Relaxed crystal structures

ThMnNi4 (F-43m), relaxed in r2SCAN:
{"group": "F-43m", "cell": {"a": 6.993}, "sites": [["Th", "4a", 0, 0, 0], ["Mn", "4c", 0.25, 0.25, 0.25], ["Ni", "16e", 0.6233, 0.6233, 0.6233]]}

ThMnNi4 (Cmmm), relaxed in r2SCAN:
{"group": "Cmmm", "cell": {"a": 5.046, "b": 8.515, "c": 4.044}, "sites": [["Th", "2a", 0, 0, 0], ["Mn", "2c", 0.5, 0, 0.5], ["Ni", "4f", 0.25, 0.25, 0.5], ["Ni", "4i", 0, 0.3279, 0]]}

ScTaMn2Ni8 (P-4m2), relaxed in r2SCAN:
{"group": "P-4m2", "cell": {"a": 4.722, "c": 6.667}, "sites": [["Sc", "1a", 0, 0, 0], ["Ta", "1c", 0.5, 0.5, 0.5], ["Mn", "2g", 0, 0.5, 0.7482], ["Ni", "4j", 0.2532, 0, 0.6196], ["Ni", "4k", 0.2556, 0.5, 0.1294]]}
